Relaxed structures from a DFT study of a Ga dangling bond (backed by three N) near the interface of Si3N4 on the polar faces of Al0.25Ga0.75N

They can include metastable forms and reference structures, such as a clean host or a free molecule. Learned potentials proposed many of the starting structures, and made any amorphous part.

A reaction's end (Al20Ga55H22N146OSi50, net moment 1 μB), relaxed in r2SCAN:
294
Lattice="11.4786 0 0 -0.4415 11.4701 0 -0.3003 -0.2072 23.7841" pbc="T T T"
H 7.237 10.348 0.017
N 10.193 1.204 0.476
N 0.041 6.635 0.537
N 9.173 4.41 0.679
N 6.986 1.989 0.778
N 3.83 2.721 0.834
N 0.746 3.526 0.839
N 6.089 5.036 0.763
N 2.121 8.908 0.829
N 10.557 9.689 0.808
N 4.302 11.086 0.781
N 1.632 0.425 0.941
N 3.099 5.814 0.936
N 8.3 7.379 0.909
N 5.239 8.051 0.897
N 7.46 10.434 0.998
Ga 8.737 2.506 1.237
Ga 10.136 7.865 1.318
Al 9.242 10.975 1.301
Ga 6.53 0.29 1.424
Ga 3.355 0.901 1.431
Al 0.399 1.685 1.352
Ga 5.685 3.199 1.39
Ga 2.576 4.106 1.446
Ga 10.948 4.88 1.393
Ga 7.834 5.582 1.435
Al 4.761 6.279 1.436
Ga 1.788 7.059 1.363
Al 0.834 10.196 1.401
Ga 6.982 8.642 1.529
Ga 3.897 9.337 1.487
N 8.783 2.531 3.242
N 9.218 10.951 3.218
N 0.349 1.768 3.264
N 5.656 3.338 3.348
N 10.958 4.862 3.302
N 10.096 7.856 3.277
N 0.853 10.089 3.312
N 6.52 0.223 3.368
N 3.484 0.97 3.377
N 2.57 4.073 3.394
N 7.82 5.563 3.357
N 4.819 6.347 3.358
N 1.729 7.128 3.357
N 6.941 8.629 3.437
N 3.89 9.335 3.411
Ga 1.676 0.459 3.905
Ga 10.086 1.255 3.927
Ga 6.992 2.031 3.92
Ga 0.796 3.536 3.949
Ga 9.195 4.302 3.94
Al 3.036 5.848 3.908
Ga 10.537 9.663 3.913
Ga 3.896 2.771 3.975
Al 6.082 5.076 3.96
Ga -0.04 6.626 3.978
Ga 8.326 7.36 3.963
Al 5.211 8.096 4.002
Al 2.131 8.87 3.981
Ga 7.448 10.449 3.958
Ga 4.337 11.159 4.024
N 6.1 5.072 5.844
N 2.99 5.872 5.832
N 1.683 0.481 5.88
N 10.08 1.247 5.878
N 6.98 1.98 5.888
N 3.888 2.776 5.919
N 0.762 3.571 5.901
N 9.243 4.321 5.889
N -0.04 6.582 5.929
N 8.327 7.384 5.899
N 5.184 8.156 5.881
N 2.158 8.873 5.881
N 10.522 9.671 5.862
N 7.412 10.477 5.91
N 4.361 11.152 5.977
Al 6.541 0.238 6.519
Ga 3.444 0.988 6.543
Ga 0.366 1.765 6.526
Ga 8.749 2.522 6.503
Ga 5.669 3.287 6.512
Ga 2.556 4.081 6.495
Al 10.97 4.827 6.509
Ga 7.868 5.583 6.484
Ga 4.765 6.348 6.501
Al 1.711 7.12 6.478
Ga 10.102 7.895 6.521
Ga 6.969 8.666 6.496
Al 3.884 9.389 6.511
Ga 0.818 10.158 6.52
Ga 9.201 10.936 6.53
N 6.529 0.246 8.423
N 8.74 2.53 8.444
N 10.978 4.819 8.406
N 7.824 5.587 8.417
N 1.713 7.13 8.368
N 6.936 8.655 8.441
N 3.911 9.363 8.405
N 3.408 1.035 8.518
N 0.389 1.736 8.488
N 5.636 3.325 8.463
N 2.593 4.049 8.452
N 4.815 6.357 8.458
N 10.095 7.935 8.463
N 0.826 10.201 8.484
N 9.201 10.938 8.482
Al 3.9 2.819 9.042
Ga 9.186 4.337 9.023
Al 6.101 5.08 9.028
Ga -0.05 6.63 9.019
Ga 8.305 7.388 9.013
Al 5.214 8.128 9.026
Ga 4.313 11.162 9.042
Al 1.668 0.47 9.088
Ga 10.067 1.262 9.093
Ga 6.965 2.028 9.095
Ga 0.827 3.544 9.104
Ga 3.011 5.854 9.066
Ga 2.142 8.89 9.103
Ga 7.418 10.437 9.082
Ga 10.546 9.713 9.18
N 3.907 2.848 10.928
N 9.18 4.334 10.949
N 6.12 5.08 10.905
N -0.025 6.668 10.943
N 8.337 7.414 10.924
N 5.2 8.15 10.914
N 1.619 0.46 10.988
N 10.047 1.318 11.035
N 2.955 5.895 11.015
N 7.418 10.445 11.038
N 4.247 11.111 11.01
N 7.018 2.012 11.066
N 0.808 3.517 11.107
N 2.173 8.848 11.075
N 10.548 9.772 11.201
Ga 3.403 1.037 11.388
Ga 10.956 4.889 11.517
Ga 4.777 6.333 11.548
Ga 6.462 0.203 11.634
Al 0.328 1.723 11.621
Al 8.769 2.598 11.578
Ga 5.677 3.313 11.636
Ga 7.849 5.651 11.576
Ga 10.09 7.922 11.608
Ga 6.979 8.633 11.572
Al 3.917 9.319 11.623
Ga 2.589 4.126 11.72
Al 1.659 7.112 11.67
Ga 9.125 11.044 11.75
Ga 0.927 10.148 11.858
H 0.232 1.482 13.198
O 3.077 1.458 13.235
H 3.036 2.472 13.391
N 8.959 2.93 13.39
N 10.799 5.202 13.447
N 8.074 5.769 13.494
N 4.894 6.222 13.452
N 1.401 7.162 13.546
N 9.993 7.818 13.502
N 6.987 8.301 13.461
N 5.693 11.305 13.456
N 5.662 3.435 13.584
N 2.98 4.163 13.634
N 4.049 8.766 13.57
H 3.951 1.298 13.733
N 9.068 -0.036 13.798
H 6.626 3.643 13.842
N 1.56 9.848 13.82
H -0.01 4.53 13.861
Si 9.151 4.559 13.931
Si 8.395 7.41 14.014
H 4.243 9.706 13.953
Si -0.208 6.841 14.117
Si 5.468 7.684 14.051
Si 4.599 4.708 14.17
H 0.46 2.628 14.3
Si 2.387 8.362 14.32
H 9.387 10.955 14.339
Si 5.638 1.16 14.55
Si 7.019 11.078 14.5
Si 8.853 1.69 14.559
N 0.564 3.38 14.994
N 7.293 1.305 15.146
Si 2.19 3.874 15.142
Si 0.891 10.6 15.134
N 1.514 0.79 15.457
N 9.216 4.316 15.598
N 10.666 10.626 15.564
N 3.372 2.689 15.736
N 8.472 7.824 15.727
N 10.102 1.821 15.775
N 5.692 7.641 15.762
N 4.656 0.337 15.896
N 4.696 4.82 15.923
N -0.37 6.78 15.873
N 6.629 10.139 15.851
Si 10.626 3.443 16.02
N 2.82 8.043 16.009
Si -0.109 0.786 16.177
Si 3.031 1.131 16.217
H 9.06 5.106 16.209
N 1.961 5.237 16.244
Si 7.049 8.545 16.331
Si 4.561 3.322 16.821
Si 9.817 7.565 16.759
Si 4.375 7.89 16.765
N 1.294 9.996 16.772
H 6.443 2.032 16.93
Si 5.282 10.784 16.858
Si 0.507 5.733 17.008
Si 3.455 5.365 17.055
Si -0.355 10.173 17.178
N 11.082 4.187 17.468
Si 2.521 9.136 17.474
N 4.27 9.496 17.468
N 5.718 2.347 17.581
H 6.818 6.027 17.703
N 2.59 1.327 17.848
N 10.307 8.892 17.814
N -0.146 0.288 17.895
N 9.408 6.412 17.949
N 4.057 6.666 17.962
N 7.1 8.725 18.043
N 6.872 0.088 18.07
N 3.515 3.978 18.052
H 1.997 0.614 18.242
N 0.616 6.722 18.448
H 8.761 2.113 18.492
Si 7.937 5.972 18.657
Si 2.679 2.726 18.811
Si 7.387 10.324 18.765
Si 10.068 3.863 18.91
Si 5.932 1.258 19.02
N 9.646 2.182 18.991
N 8.361 4.405 19.197
Si 10.575 6.489 19.231
N 2.104 8.827 19.211
Si 10.36 0.661 19.303
N 8.985 10.641 19.394
Si 10.12 9.272 19.517
Si 6.502 8.091 19.6
Si 4.275 6.252 19.685
N 4.981 -0.074 19.823
N 1.296 3.013 19.832
Si 1.61 7.246 19.806
N 10.932 4.956 19.937
N 3.804 2.299 20.009
N 5.431 4.885 20.025
N 2.567 5.834 20.14
N 7.506 6.831 20.12
N 4.894 7.892 20.15
N 6.404 2.461 20.24
N 9.909 7.745 20.182
N 6.638 9.723 20.195
Si 7.116 4.03 20.297
N 2.142 0.3 20.391
Si 1.127 4.637 20.477
N -0.024 9.868 20.48
Si 1.721 10.045 20.455
Si 4.902 3.357 20.624
Si 3.775 0.733 20.66
Si 4.785 9.718 20.671
Si 1.128 1.583 20.92
N 10.988 0.921 21.015
H -0.385 10.683 20.992
Si 8.703 7.352 21.332
N 0.714 7.353 21.424
H 0.177 8.22 21.382
N 3.144 9.862 21.547
Si 7.267 10.074 21.787
N 8.369 0.267 22.022
N 7.351 4.311 22.037
N 0.776 4.819 22.19
N 9.553 6.014 22.222
N 8.216 8.727 22.186
H 7.562 0.812 22.348
N 4.075 0.937 22.339
N 4.514 3.643 22.277
N 5.535 10.136 22.277
Si 9.805 1.249 22.38
N 1.667 2.289 22.404
N 10.106 3.028 22.38
H 5.48 6.141 22.386
Si -0.159 6.233 22.505
Si 8.959 4.396 22.689
Si 5.769 4.752 22.793
Si 4.054 10.824 22.817
Si 3.424 2.411 22.898
Si 0.368 3.342 22.9
H 1.9 8.681 23.592
H 10.203 9.457 23.568
H 7.942 7.34 23.682
H 4.967 7.907 23.66

A reaction's end (Al20Ga55H22N146OSi50, net moment 1 μB), relaxed in r2SCAN:
294
Lattice="11.4786 0 0 -0.4415 11.4701 0 -0.3003 -0.2072 23.7841" pbc="T T T"
H 7.265 10.33 0.016
N 10.197 1.202 0.474
N 0.041 6.633 0.54
N 9.174 4.409 0.68
N 6.99 1.985 0.779
N 3.831 2.718 0.834
N 0.748 3.524 0.839
N 6.091 5.031 0.765
N 2.125 8.902 0.833
N 10.562 9.684 0.812
N 4.305 11.082 0.779
N 1.636 0.42 0.942
N 3.102 5.809 0.938
N 8.304 7.374 0.914
N 5.244 8.046 0.901
N 7.468 10.427 1
Ga 8.742 2.502 1.238
Ga 10.139 7.861 1.325
Al 9.249 10.971 1.305
Ga 6.536 0.283 1.42
Ga 3.359 0.897 1.433
Al 0.404 1.682 1.351
Ga 5.688 3.194 1.392
Ga 10.951 4.876 1.397
Ga 7.835 5.576 1.441
Al 4.764 6.273 1.442
Ga 1.792 7.052 1.367
Al 0.839 10.191 1.404
Ga 2.579 4.102 1.451
Ga 6.987 8.636 1.532
Ga 3.902 9.333 1.489
N 8.791 2.523 3.245
N 9.229 10.943 3.223
N 0.358 1.761 3.266
N 5.663 3.329 3.35
N 10.964 4.853 3.308
N 10.103 7.848 3.285
N 0.861 10.081 3.315
N 6.529 0.213 3.366
N 3.491 0.961 3.379
N 2.576 4.064 3.398
N 7.825 5.554 3.364
N 4.824 6.336 3.363
N 1.736 7.118 3.364
N 6.948 8.619 3.441
N 3.897 9.326 3.414
Ga 1.683 0.451 3.91
Ga 10.096 1.248 3.933
Ga 6.999 2.023 3.921
Ga 9.202 4.294 3.946
Al 3.043 5.837 3.918
Ga 10.547 9.655 3.921
Ga 3.904 2.763 3.979
Ga 0.805 3.526 3.959
Al 6.087 5.065 3.968
Ga -0.032 6.616 3.985
Ga 8.332 7.35 3.97
Al 5.218 8.084 4.005
Al 2.137 8.862 3.987
Ga 7.457 10.439 3.958
Ga 4.345 11.15 4.024
N 3 5.856 5.844
N 1.693 0.469 5.884
N 10.096 1.237 5.885
N 6.991 1.971 5.89
N 3.897 2.763 5.921
N 0.775 3.555 5.913
N 9.253 4.311 5.896
N 6.106 5.056 5.854
N -0.03 6.569 5.936
N 8.335 7.37 5.907
N 5.194 8.138 5.882
N 2.164 8.86 5.888
N 10.537 9.659 5.873
N 7.426 10.461 5.909
N 4.372 11.139 5.977
Al 6.557 0.225 6.511
Ga 3.454 0.977 6.545
Ga 0.383 1.749 6.544
Ga 8.763 2.51 6.507
Ga 5.673 3.271 6.525
Ga 2.57 4.064 6.514
Al 10.982 4.813 6.516
Ga 7.874 5.568 6.493
Ga 4.775 6.333 6.517
Al 1.721 7.105 6.486
Ga 10.112 7.882 6.526
Ga 6.975 8.652 6.501
Al 3.895 9.372 6.509
Ga 0.832 10.152 6.538
Ga 9.212 10.925 6.532
N 6.556 0.233 8.409
N 8.761 2.515 8.448
N 10.992 4.804 8.412
N 7.828 5.567 8.429
N 1.726 7.107 8.376
N 6.941 8.636 8.446
N 3.922 9.338 8.395
N 3.425 1.018 8.51
N 0.414 1.715 8.514
N 5.638 3.301 8.482
N 2.612 4.022 8.476
N 4.827 6.334 8.478
N 10.104 7.92 8.469
N 0.846 10.2 8.513
N 9.216 10.926 8.483
Ga 9.199 4.324 9.026
Al 6.108 5.05 9.049
Ga -0.039 6.615 9.025
Ga 8.311 7.372 9.016
Al 5.216 8.111 9.044
Ga 4.331 11.146 9.008
Al 1.713 0.468 9.133
Ga 10.086 1.246 9.104
Ga 6.984 2.012 9.088
Al 3.907 2.777 9.085
Ga 0.841 3.531 9.12
Ga 3.022 5.829 9.086
Ga 2.161 8.868 9.104
Ga 7.433 10.418 9.076
Ga 10.556 9.702 9.179
N 9.194 4.324 10.949
N 6.125 5.029 10.94
N -0.019 6.654 10.949
N 8.337 7.396 10.925
N 5.186 8.128 10.935
N 4.312 11.076 10.932
N 3.912 2.777 10.986
N 2.963 5.853 11.039
N 7.443 10.416 11.034
N 1.685 0.472 11.064
N 10.072 1.305 11.05
N 7.045 1.997 11.058
N 0.818 3.509 11.12
N 2.177 8.812 11.071
N 10.553 9.764 11.202
Ga 10.964 4.878 11.524
Ga 6.491 0.178 11.58
Ga 3.505 0.938 11.568
Al 0.353 1.724 11.64
Al 8.79 2.59 11.579
Ga 5.686 3.258 11.648
Ga 7.859 5.633 11.583
Ga 4.78 6.301 11.561
Ga 10.092 7.909 11.603
Ga 6.971 8.61 11.572
Al 1.668 7.081 11.675
Al 3.906 9.34 11.656
Ga 2.604 4.071 11.757
Ga 0.935 10.124 11.812
Ga 9.127 11.037 11.765
H 2.736 10.625 12.957
H 0.27 1.517 13.218
N 6.066 -0.07 13.392
O 3.879 1.367 13.44
N 8.946 2.943 13.385
N 10.791 5.196 13.453
N 8.074 5.77 13.499
N 4.968 6.116 13.462
N 9.993 7.816 13.497
N 6.971 8.268 13.455
H 3.475 2.254 13.608
N 1.399 7.126 13.557
N 4.051 8.67 13.598
N 5.633 3.207 13.714
N 2.984 4.153 13.658
N 8.999 -0.011 13.797
N 1.553 9.788 13.845
H -0.019 4.528 13.871
Si 9.144 4.56 13.934
H 6.595 3.439 13.969
Si 8.393 7.414 14.01
H 4.259 9.601 13.997
Si -0.219 6.832 14.12
Si 5.484 7.609 14.06
Si 4.59 4.642 14.213
Si 5.436 1.283 14.339
H 0.44 2.647 14.297
Si 2.394 8.294 14.349
H 9.29 10.962 14.349
Si 6.916 11.188 14.48
Si 8.789 1.716 14.563
N 0.545 3.381 15.01
N 7.195 1.374 15.089
Si 2.17 3.881 15.147
Si 0.887 10.593 15.145
N 1.515 0.794 15.392
N 10.663 10.629 15.548
N 9.195 4.319 15.603
N 8.465 7.856 15.717
N 4.635 0.417 15.801
N 10.07 1.826 15.764
N 3.353 2.72 15.756
N 5.69 7.638 15.771
N 6.575 10.17 15.791
N 4.705 4.819 15.95
N -0.384 6.786 15.873
Si 10.601 3.445 16.028
N 2.803 8.025 16.036
Si -0.126 0.798 16.139
Si 3.017 1.146 16.178
H 9.037 5.112 16.21
N 1.951 5.245 16.25
Si 7.033 8.588 16.299
Si 9.802 7.58 16.755
Si 4.377 7.914 16.771
N 1.283 10.014 16.777
Si 5.259 10.852 16.788
H 6.389 2.021 16.891
Si 4.542 3.331 16.853
Si 0.495 5.741 17.009
Si 3.446 5.382 17.063
Si -0.372 10.192 17.172
N 4.247 9.553 17.412
N 11.066 4.198 17.47
Si 2.511 9.152 17.474
N 5.7 2.345 17.58
H 6.808 6.038 17.697
N 2.576 1.338 17.818
N 10.297 8.906 17.807
N -0.161 0.311 17.868
N 9.397 6.427 17.945
N 6.859 0.108 18.039
N 4.059 6.684 17.966
N 7.086 8.757 18.015
N 3.496 3.998 18.07
H 2.015 0.609 18.232
N 0.607 6.735 18.447
H 8.75 2.129 18.487
Si 7.926 5.985 18.652
Si 7.373 10.348 18.743
Si 2.663 2.728 18.805
Si 10.058 3.877 18.913
Si 5.928 1.266 19.009
N 9.633 2.197 18.988
N 8.352 4.421 19.2
Si 10.565 6.503 19.229
N 2.104 8.837 19.207
Si 10.352 0.677 19.287
N 8.976 10.66 19.376
Si 10.108 9.287 19.51
Si 6.498 8.116 19.578
Si 4.272 6.267 19.687
N 4.977 -0.064 19.816
N 1.283 3.021 19.828
Si 1.603 7.257 19.805
N 10.924 4.97 19.937
N 3.791 2.306 20.003
N 5.425 4.897 20.027
N 2.562 5.85 20.14
N 7.497 6.854 20.107
N 4.892 7.915 20.136
N 6.393 2.471 20.233
N 9.901 7.76 20.179
N 6.636 9.745 20.18
Si 7.107 4.038 20.297
N 2.138 0.31 20.381
Si 1.716 10.055 20.45
Si 1.119 4.646 20.475
N -0.031 9.881 20.466
Si 4.891 3.365 20.617
Si 3.772 0.74 20.657
Si 4.781 9.732 20.663
Si 1.123 1.59 20.916
N 10.983 0.93 21.005
H -0.391 10.698 20.976
Si 8.693 7.366 21.328
N 0.705 7.364 21.424
H 0.164 8.228 21.381
N 3.139 9.871 21.541
Si 7.261 10.088 21.776
N 8.365 0.279 22.018
N 7.347 4.317 22.037
N 0.77 4.826 22.189
N 9.545 6.025 22.221
N 8.208 8.742 22.18
N 4.071 0.94 22.336
N 4.509 3.647 22.274
N 5.532 10.145 22.268
H 7.56 0.823 22.352
Si 9.803 1.254 22.376
N 1.664 2.294 22.4
N 10.105 3.034 22.38
H 5.472 6.142 22.392
Si -0.165 6.239 22.505
Si 8.956 4.402 22.689
Si 5.765 4.752 22.795
Si 4.051 10.827 22.814
Si 3.421 2.413 22.898
Si 0.366 3.348 22.9
H 1.902 8.674 23.595
H 10.209 9.452 23.572
H 7.947 7.326 23.686
H 4.972 7.899 23.664

A reaction's end (Al20Ga55H22N146OSi50, net moment 1 μB), relaxed in r2SCAN:
294
Lattice="11.4786 0 0 -0.4415 11.4701 0 -0.3003 -0.2072 23.7841" pbc="T T T"
H 7.258 10.325 0.011
N 10.2 1.199 0.463
N 0.044 6.636 0.531
N 9.174 4.411 0.672
N 6.987 1.983 0.767
N 3.831 2.718 0.834
N 0.748 3.523 0.836
N 6.092 5.03 0.765
N 2.126 8.901 0.827
N 10.563 9.684 0.805
N 4.305 11.081 0.776
N 1.638 0.419 0.932
N 3.103 5.807 0.931
N 8.303 7.374 0.907
N 5.242 8.043 0.897
N 7.466 10.426 0.993
Ga 8.738 2.5 1.238
Al 0.405 1.679 1.347
Ga 10.14 7.861 1.322
Al 9.249 10.97 1.3
Ga 6.538 0.284 1.421
Ga 3.359 0.896 1.435
Ga 5.689 3.19 1.394
Ga 10.949 4.877 1.397
Ga 7.838 5.577 1.44
Al 4.763 6.272 1.442
Ga 1.793 7.052 1.364
Al 0.84 10.19 1.399
Ga 2.578 4.102 1.452
Ga 6.986 8.635 1.531
Ga 3.901 9.33 1.487
N 8.788 2.52 3.242
N 9.228 10.941 3.215
N 0.359 1.757 3.26
N 10.964 4.849 3.305
N 10.103 7.846 3.279
N 0.863 10.078 3.309
N 6.528 0.211 3.365
N 3.492 0.958 3.379
N 5.662 3.325 3.35
N 2.576 4.061 3.399
N 7.824 5.552 3.36
N 4.824 6.332 3.362
N 1.738 7.116 3.359
N 6.947 8.617 3.438
N 3.898 9.323 3.411
Ga 1.683 0.447 3.907
Ga 10.095 1.245 3.925
Ga 7 2.018 3.924
Ga 9.201 4.29 3.943
Al 3.042 5.834 3.915
Ga 10.546 9.653 3.915
Ga 3.903 2.758 3.979
Ga 0.802 3.521 3.955
Al 6.089 5.061 3.964
Ga -0.033 6.613 3.978
Ga 8.333 7.348 3.965
Al 5.218 8.082 4.002
Al 2.137 8.859 3.982
Ga 7.459 10.437 3.956
Ga 4.346 11.146 4.023
N 3 5.851 5.842
N 1.696 0.464 5.882
N 10.096 1.231 5.879
N 6.99 1.962 5.895
N 3.898 2.757 5.927
N 0.774 3.55 5.913
N 9.252 4.305 5.895
N 6.108 5.049 5.851
N -0.028 6.563 5.93
N 8.335 7.364 5.902
N 5.194 8.133 5.882
N 2.166 8.855 5.884
N 10.537 9.654 5.868
N 7.425 10.458 5.909
N 4.372 11.131 5.979
Al 6.555 0.217 6.513
Ga 3.455 0.967 6.544
Ga 0.38 1.741 6.535
Ga 8.765 2.503 6.502
Ga 5.678 3.265 6.518
Ga 2.568 4.06 6.504
Al 10.98 4.81 6.507
Ga 7.877 5.563 6.488
Ga 4.777 6.326 6.503
Al 1.719 7.102 6.477
Ga 10.113 7.876 6.516
Ga 6.98 8.647 6.492
Al 3.894 9.365 6.505
Ga 0.831 10.147 6.529
Ga 9.214 10.921 6.528
N 6.548 0.22 8.418
N 8.76 2.506 8.45
N 10.987 4.801 8.407
N 7.827 5.559 8.429
N 1.724 7.107 8.373
N 6.947 8.629 8.441
N 3.925 9.325 8.399
N 3.428 1.009 8.526
N 0.413 1.706 8.512
N 5.641 3.295 8.483
N 2.61 4.021 8.477
N 4.829 6.322 8.471
N 10.106 7.912 8.46
N 0.849 10.195 8.506
N 9.217 10.919 8.483
Ga 9.197 4.315 9.018
Al 6.112 5.044 9.038
Ga -0.042 6.611 9.015
Ga 8.318 7.365 9.005
Al 5.229 8.095 9.019
Ga 4.331 11.126 9.016
Al 1.705 0.458 9.126
Ga 10.086 1.237 9.102
Ga 6.987 1.998 9.079
Al 3.91 2.777 9.053
Ga 0.828 3.523 9.091
Ga 3.022 5.835 9.061
Ga 2.154 8.868 9.097
Ga 7.438 10.409 9.071
Ga 10.56 9.691 9.173
N 9.192 4.313 10.95
N 6.129 5.02 10.94
N -0.015 6.65 10.946
N 8.347 7.384 10.919
N 5.214 8.089 10.913
N 3.917 2.795 10.975
N 2.962 5.869 11.035
N 7.444 10.408 11.036
N 4.283 11.044 10.968
N 1.691 0.469 11.068
N 10.075 1.3 11.056
N 7.041 1.976 11.062
N 0.809 3.507 11.103
N 2.187 8.82 11.077
N 10.569 9.757 11.201
Ga 3.5 0.975 11.472
Ga 10.957 4.88 11.513
Ga 4.789 6.283 11.547
Ga 6.486 0.153 11.585
Al 0.353 1.721 11.633
Al 8.789 2.578 11.58
Ga 5.699 3.25 11.611
Ga 2.582 4.089 11.637
Ga 7.869 5.628 11.574
Ga 10.098 7.912 11.593
Ga 6.99 8.601 11.56
Al 3.936 9.27 11.596
Al 1.66 7.098 11.669
Ga 0.936 10.126 11.848
Ga 9.142 11.023 11.763
H 0.297 1.575 13.222
N 6.086 -0.093 13.405
O 3.809 1.178 13.413
N 8.927 2.942 13.393
N 6.965 8.255 13.446
N 10.787 5.201 13.451
N 8.061 5.765 13.499
N 4.929 6.109 13.471
N 9.987 7.812 13.492
H 3.212 3.04 13.608
N 1.401 7.158 13.556
N 4.06 8.687 13.557
N 5.586 3.148 13.703
N 3.002 4.05 13.652
N 8.999 0.003 13.827
H 3.332 0.407 13.772
N 1.626 9.874 13.838
H 6.569 3.322 13.934
H -0.026 4.532 13.864
Si 9.135 4.561 13.934
H 4.293 9.621 13.935
Si 8.389 7.409 14.006
Si 5.477 7.617 14.049
Si -0.22 6.843 14.115
Si 4.66 4.638 14.241
Si 5.44 1.246 14.349
H 0.439 2.66 14.296
Si 2.397 8.354 14.329
H 9.301 10.976 14.363
Si 6.932 11.182 14.497
Si 8.781 1.715 14.573
N 0.532 3.392 15.019
N 7.18 1.375 15.101
Si 0.887 10.599 15.135
Si 2.135 3.874 15.234
N 1.509 0.806 15.4
N 10.665 10.634 15.544
N 9.186 4.328 15.606
N 8.46 7.855 15.714
N 4.613 0.417 15.801
N 10.063 1.834 15.773
N 3.337 2.725 15.768
N 5.683 7.641 15.76
N 6.571 10.167 15.8
N -0.384 6.794 15.869
Si 10.584 3.453 16.039
N 4.721 4.809 15.96
N 2.808 8.042 16.019
Si -0.136 0.8 16.145
Si 2.996 1.153 16.21
H 9.033 5.127 16.207
N 1.962 5.27 16.246
Si 7.03 8.583 16.301
Si 9.8 7.586 16.753
Si 4.372 7.927 16.762
N 1.284 10.024 16.772
Si 5.258 10.852 16.796
H 6.384 2.019 16.893
Si 4.539 3.325 16.87
Si 0.487 5.758 17.011
Si 3.46 5.394 17.074
Si -0.37 10.197 17.17
N 4.245 9.559 17.414
N 11.073 4.208 17.468
Si 2.508 9.159 17.471
N 5.691 2.335 17.582
H 6.816 6.039 17.69
N 2.562 1.351 17.837
N 10.296 8.911 17.802
N -0.161 0.314 17.866
N 9.401 6.431 17.942
N 6.856 0.111 18.038
N 4.066 6.696 17.962
N 7.082 8.755 18.014
N 3.489 4.004 18.068
H 2.011 0.621 18.261
N 0.609 6.744 18.443
H 8.74 2.141 18.511
Si 7.929 5.989 18.65
Si 7.371 10.349 18.741
Si 2.66 2.74 18.824
Si 10.061 3.884 18.917
Si 5.927 1.265 19.019
N 9.64 2.205 18.98
N 8.355 4.424 19.195
Si 10.568 6.512 19.229
N 2.104 8.843 19.201
Si 10.353 0.682 19.289
N 8.974 10.665 19.368
Si 10.106 9.293 19.507
Si 6.499 8.118 19.582
Si 4.276 6.274 19.694
N 4.975 -0.06 19.813
N 1.28 3.03 19.832
Si 1.605 7.264 19.805
N 10.928 4.979 19.934
N 3.799 2.309 20.002
N 5.424 4.898 20.017
N 2.565 5.856 20.134
N 7.498 6.855 20.104
N 4.892 7.917 20.137
N 6.398 2.476 20.228
N 9.898 7.767 20.174
N 6.635 9.748 20.177
Si 7.111 4.044 20.297
N 2.138 0.316 20.378
Si 1.716 10.06 20.448
Si 1.118 4.654 20.482
N -0.031 9.887 20.456
Si 4.896 3.368 20.622
Si 3.771 0.742 20.66
Si 4.78 9.736 20.666
Si 1.12 1.592 20.92
N 10.983 0.931 20.997
H -0.391 10.701 20.971
Si 8.695 7.369 21.328
N 0.705 7.366 21.413
H 0.165 8.231 21.373
N 3.138 9.878 21.534
Si 7.261 10.095 21.775
N 8.363 0.285 22.009
N 7.348 4.321 22.032
N 0.772 4.83 22.188
N 9.547 6.028 22.213
N 8.208 8.747 22.17
N 4.073 0.944 22.335
N 4.511 3.649 22.273
N 5.53 10.149 22.263
H 7.561 0.827 22.355
Si 9.806 1.253 22.382
N 1.666 2.299 22.397
N 10.108 3.036 22.371
H 5.475 6.14 22.387
Si -0.164 6.244 22.507
Si 8.958 4.403 22.688
Si 5.767 4.752 22.801
Si 4.051 10.83 22.818
Si 3.422 2.415 22.901
Si 0.366 3.35 22.901
H 1.904 8.673 23.589
H 10.213 9.454 23.564
H 7.943 7.323 23.68
H 4.97 7.894 23.66
